Relaxed crystal structures

Ni4Ga4Si4H (R3m), no spin, relaxed in r2SCAN:
{"group": "R3m", "cell": {"a": 7.808, "c": 9.618}, "sites": [["Ni", "3a", 0, 0, 0], ["Ni", "9b", 0.1665, 0.8335, 0.3242], ["Ga", "3a", 0, 0, 0.2451], ["Ga", "9b", 0.1704, 0.8296, 0.5727], ["Si", "3a", 0, 0, 0.7594], ["Si", "9b", 0.1658, 0.8342, 0.0763], ["H", "3a", 0, 0, 0.5967]]}

Ni2GaSi3 (P-4m2), relaxed in r2SCAN:
{"group": "P-4m2", "cell": {"a": 3.826, "c": 5.455}, "sites": [["Ni", "2g", 0, 0.5, 0.2621], ["Ga", "1a", 0, 0, 0], ["Si", "1b", 0.5, 0.5, 0], ["Si", "1c", 0.5, 0.5, 0.5], ["Si", "1d", 0, 0, 0.5]]}

Ni2ZnSi3 (P-4m2), no spin, relaxed in r2SCAN:
{"group": "P-4m2", "cell": {"a": 3.826, "c": 5.43}, "sites": [["Ni", "2g", 0, 0.5, 0.2667], ["Zn", "1a", 0, 0, 0], ["Si", "1b", 0.5, 0.5, 0], ["Si", "1c", 0.5, 0.5, 0.5], ["Si", "1d", 0, 0, 0.5]]}

Ni4Zn2Si6H (Cmm2), no spin, relaxed in r2SCAN:
{"group": "Cmm2", "cell": {"a": 7.809, "b": 7.815, "c": 5.309}, "sites": [["Ni", "2a", 0, 0, 0], ["Ni", "2b", 0, 0.5, 0.0268], ["Ni", "4c", 0.25, 0.25, 0.5507], ["Zn", "4e", 0, 0.2447, 0.2818], ["Si", "4d", 0.2498, 0, 0.2821], ["Si", "4d", 0.2603, 0, 0.7818], ["Si", "4e", 0, 0.2615, 0.7793], ["H", "2a", 0, 0, 0.7256]]}

Ni2GaSi3 (Pn-3m), relaxed in revTPSS:
{"group": "Pn-3m", "origin": 2, "cell": {"a": 5.413}, "sites": [["Ni", "4b", 0, 0, 0], ["Ga", "2a", 0.25, 0.25, 0.25], ["Si", "6d", 0.25, 0.75, 0.75]]}

Ni2GaSi3 (P42/mcm), relaxed in r2SCAN:
{"group": "P4_2/mcm", "cell": {"a": 5.423, "c": 5.412}, "sites": [["Ni", "4i", 0.2607, 0.2607, 0], ["Ga", "2b", 0, 0, 0.25], ["Si", "2d", 0.5, 0.5, 0.25], ["Si", "4e", 0, 0.5, 0.25]]}

Ni2GaSi3 (C2221), relaxed in r2SCAN:
{"group": "C222_1", "cell": {"a": 10.42, "b": 5.471, "c": 5.464}, "sites": [["Ni", "4a", 0.1344, 0, 0], ["Ni", "4a", 0.3647, 0, 0], ["Ga", "4b", 0, 0.2552, 0.25], ["Si", "4b", 0, 0.7568, 0.25], ["Si", "8c", 0.2516, 0.3452, 0.1557]]}
